Relaxed point defects in Sr2Sn (Pnma)

Each is one defect in a periodic cell, named by the atoms that it adds and removes. Nearby atoms may have rearranged, and its site needn't be the most stable one. Unless it was free, the lattice is the bulk crystal's, which may come from another functional.

One Sn vacancy (Sn15Sr32, charge +2, atomic moments summing to 0.4 μB), relaxed in r2SCAN:
47
Lattice="-8.4616 0 10.1015 -8.4616 0 -10.1015 -8.4616 -10.7541 0" pbc="T T T"
Sr -13.969 -6.693 -9.36
Sr -16.705 -9.417 -8.291
Sr -12.526 -3.894 -6.866
Sn -14.765 -6.696 -6.134
Sn -6.302 -1.353 -6.142
Sr -9.669 -1.314 -5.826
Sr -15.433 -9.412 -4.272
Sr -15.617 -4.023 -4.319
Sr -7.125 -4.045 -4.32
Sn -10.532 -3.973 -3.969
Sn -18.85 -9.419 -3.901
Sr -12.767 -6.515 -3.356
Sr -4.317 -1.536 -3.343
Sr -12.879 -1.312 -3.268
Sr -17.279 -6.526 -1.936
Sr -8.804 -1.528 -1.945
Sr -8.623 -6.655 -1.777
Sn -23.269 -9.411 -1.061
Sn -14.792 -4.124 -1.071
Sn -6.335 -3.94 -1.059
Sr -19.86 -9.414 -0.744
Sr -11.315 -9.406 -0.719
Sr -11.432 -4.061 -0.715
Sr -13.949 -1.378 0.738
Sr -5.598 -1.185 0.742
Sr -14.03 -6.874 0.768
Sn -19 -6.749 1.032
Sn -10.52 -1.331 1.03
Sn -10.621 -6.737 1.088
Sn -2.18 -1.336 1.091
Sr -16.729 -4.078 1.791
Sr -8.266 -3.998 1.798
Sr -16.779 -9.416 2.016
Sr -20.988 -9.396 3.199
Sr -12.522 -4.161 3.239
Sr -12.514 -9.419 3.286
Sn -14.875 -6.759 3.991
Sn -6.425 -1.301 3.98
Sr -9.683 -6.761 4.28
Sr -18.265 -6.68 4.295
Sr -9.83 -1.386 4.299
Sr -15.739 -9.416 5.855
Sn -19.164 -9.414 6.122
Sn -10.554 -4.11 6.142
Sr -12.879 -6.771 6.847
Sr -8.63 -1.406 8.328
Sr -11.448 -4.002 9.39

One Sn vacancy (Sn15Sr32, atomic moments summing to 0.4 μB), relaxed in r2SCAN:
47
Lattice="-8.4616 0 10.1015 -8.4616 0 -10.1015 -8.4616 -10.7541 0" pbc="T T T"
Sr -13.955 -6.717 -9.34
Sr -16.727 -9.428 -8.312
Sr -12.525 -3.878 -6.895
Sn -14.762 -6.713 -6.118
Sn -6.301 -1.344 -6.145
Sr -9.654 -1.29 -5.814
Sr -7.147 -4.051 -4.306
Sr -15.617 -4.013 -4.308
Sr -15.353 -9.407 -4.063
Sn -10.539 -3.956 -3.982
Sn -18.872 -9.42 -3.924
Sr -12.796 -6.514 -3.325
Sr -4.349 -1.545 -3.331
Sr -12.864 -1.299 -3.252
Sr -17.18 -6.581 -1.889
Sr -8.71 -1.472 -1.905
Sr -8.643 -6.724 -1.762
Sn -23.214 -9.405 -1.082
Sn -14.786 -4.022 -1.065
Sn -6.346 -4.04 -1.063
Sr -11.566 -9.407 -0.761
Sr -19.787 -9.407 -0.745
Sr -11.408 -4.056 -0.727
Sr -14.069 -6.877 0.664
Sr -13.923 -1.344 0.748
Sr -5.648 -1.203 0.67
Sn -19.014 -6.72 1.044
Sn -10.51 -1.349 1.037
Sn -10.623 -6.761 1.091
Sn -2.194 -1.322 1.087
Sr -16.715 -4.052 1.791
Sr -8.262 -4.028 1.799
Sr -16.768 -9.403 1.959
Sr -20.999 -9.396 3.228
Sr -12.54 -4.193 3.207
Sr -12.514 -9.415 3.266
Sn -14.886 -6.747 3.968
Sn -6.427 -1.306 3.974
Sr -9.659 -6.782 4.291
Sr -18.288 -6.68 4.296
Sr -9.837 -1.385 4.296
Sr -15.729 -9.413 5.829
Sn -19.136 -9.414 6.12
Sn -10.55 -4.123 6.126
Sr -12.872 -6.777 6.848
Sr -8.648 -1.343 8.351
Sr -11.44 -4.01 9.375

One Sn vacancy (Sn15Sr32, charge +1, atomic moments summing to 0.2 μB), loosely relaxed in r2SCAN:
47
Lattice="-8.4616 0 10.1015 -8.4616 0 -10.1015 -8.4616 -10.7541 0" pbc="T T T"
Sr -13.984 -6.693 -9.358
Sr -16.722 -9.414 -8.296
Sr -12.526 -3.899 -6.881
Sn -14.77 -6.703 -6.127
Sn -6.307 -1.345 -6.123
Sr -9.673 -1.315 -5.829
Sr -15.626 -4.026 -4.311
Sr -7.134 -4.049 -4.313
Sr -15.436 -9.397 -4.201
Sn -10.541 -3.974 -3.977
Sn -18.892 -9.42 -3.928
Sr -12.798 -6.553 -3.328
Sr -4.323 -1.509 -3.326
Sr -12.874 -1.31 -3.271
Sr -17.222 -6.586 -1.901
Sr -8.769 -1.475 -1.91
Sr -8.632 -6.681 -1.783
Sn -23.257 -9.411 -1.072
Sn -14.793 -4.103 -1.07
Sn -6.334 -3.949 -1.052
Sr -19.84 -9.416 -0.746
Sr -11.428 -9.402 -0.732
Sr -11.429 -4.054 -0.727
Sr -14.038 -6.92 0.708
Sr -13.965 -1.369 0.746
Sr -5.6 -1.155 0.715
Sn -19.036 -6.736 1.038
Sn -10.549 -1.347 1.035
Sn -10.613 -6.734 1.077
Sn -2.166 -1.337 1.075
Sr -16.734 -4.083 1.79
Sr -8.273 -3.992 1.803
Sr -16.749 -9.415 1.944
Sr -20.994 -9.389 3.208
Sr -12.524 -4.157 3.218
Sr -12.528 -9.418 3.26
Sn -14.875 -6.749 3.972
Sn -6.43 -1.318 3.969
Sr -9.686 -6.761 4.279
Sr -18.274 -6.685 4.289
Sr -9.835 -1.377 4.291
Sr -15.724 -9.417 5.829
Sn -19.14 -9.41 6.114
Sn -10.559 -4.108 6.134
Sr -12.876 -6.783 6.845
Sr -8.638 -1.388 8.321
Sr -11.44 -4.01 9.377

One Sn vacancy (Sn31Sr64, charge +3, atomic moments summing to 0.2 μB), relaxed in r2SCAN:
95
Lattice="16.9233 0 0 8.4616 -10.7541 10.1015 8.4616 -10.7541 -10.1015" pbc="T T T"
Sr 8.621 -9.406 -8.277
Sr 17.103 -9.41 -8.314
Sr 12.857 -9.407 -6.908
Sr 21.325 -9.409 -6.805
Sn 10.595 -12.101 -6.085
Sn 19.007 -12.072 -6.097
Sn 10.593 -6.714 -6.088
Sn 19.006 -6.75 -6.097
Sr 15.6 -12.102 -5.817
Sr 24.12 -12.083 -5.794
Sr 7.194 -6.734 -5.794
Sr 15.602 -6.716 -5.818
Sr 18.237 -14.8 -4.305
Sr 26.706 -14.814 -4.315
Sr 9.933 -9.407 -4.27
Sr 18.103 -9.41 -4.27
Sn 14.837 -14.802 -3.966
Sn 23.276 -14.773 -3.952
Sn 14.638 -9.408 -3.963
Sn 23.447 -9.408 -3.883
Sr 12.633 -12.296 -3.307
Sr 12.635 -6.519 -3.31
Sr 20.974 -17.492 -3.227
Sr 29.446 -17.496 -3.235
Sr 20.944 -12.093 -3.235
Sr 20.942 -6.728 -3.234
Sr 25.015 -12.314 -1.925
Sr 8.091 -6.503 -1.924
Sr 16.744 -17.474 -1.79
Sr 25.189 -17.478 -1.805
Sr 16.767 -12.183 -1.798
Sr 16.768 -6.638 -1.798
Sn 19.037 -20.163 -1.05
Sn 27.527 -20.163 -1.063
Sn 19.025 -14.79 -1.06
Sn 27.512 -14.725 -1.076
Sn 18.982 -9.408 -1.07
Sn 10.591 -4.091 -1.077
Sn 19.021 -4.026 -1.058
Sr 22.447 -20.164 -0.738
Sr 30.936 -20.164 -0.735
Sr 14.001 -14.805 -0.714
Sr 22.397 -14.821 -0.725
Sr 14.257 -9.41 -0.727
Sr 22.417 -9.409 -0.739
Sr 5.469 -3.998 -0.723
Sr 14.005 -4.014 -0.715
Sr 19.849 -12.093 0.744
Sr 19.846 -6.725 0.746
Sr 19.819 -17.479 0.765
Sr 28.298 -17.466 0.766
Sr 11.365 -12.092 0.782
Sr 11.368 -6.725 0.781
Sr 11.377 -1.352 0.765
Sr 2.895 -1.338 0.768
Sn 23.296 -12.081 1.048
Sn 6.372 -6.739 1.049
Sn 14.786 -17.478 1.103
Sn 23.247 -17.477 1.074
Sn 14.746 -12.09 1.093
Sn 14.747 -6.731 1.093
Sn 6.324 -1.345 1.075
Sn 14.787 -1.34 1.105
Sr 17.091 -14.782 1.826
Sr 25.543 -14.777 1.807
Sr 8.62 -4.041 1.807
Sr 17.09 -4.036 1.829
Sr 17.137 -9.41 1.887
Sr 8.492 -9.408 2.028
Sr 21.319 -14.783 3.231
Sr 4.395 -4.035 3.233
Sr 12.863 -14.811 3.263
Sr 12.897 -9.41 3.313
Sr 21.296 -9.408 3.261
Sr 12.864 -4.005 3.263
Sn 10.548 -12.077 3.965
Sn 19.025 -12.088 3.966
Sn 10.547 -6.743 3.965
Sn 19.025 -6.732 3.967
Sr 15.607 -12.105 4.326
Sr 24.046 -12.116 4.32
Sr 7.122 -6.702 4.322
Sr 15.609 -6.714 4.326
Sr 18.241 -14.758 5.785
Sr 26.699 -14.773 5.798
Sr 9.765 -9.409 5.837
Sr 18.23 -9.41 5.823
Sn 23.301 -14.769 6.133
Sn 14.833 -9.408 6.147
Sn 23.279 -9.409 6.106
Sn 14.81 -14.798 6.152
Sr 12.511 -12.08 6.877
Sr 20.986 -12.079 6.864
Sr 16.727 -12.096 8.298
Sr 25.207 -12.098 8.312
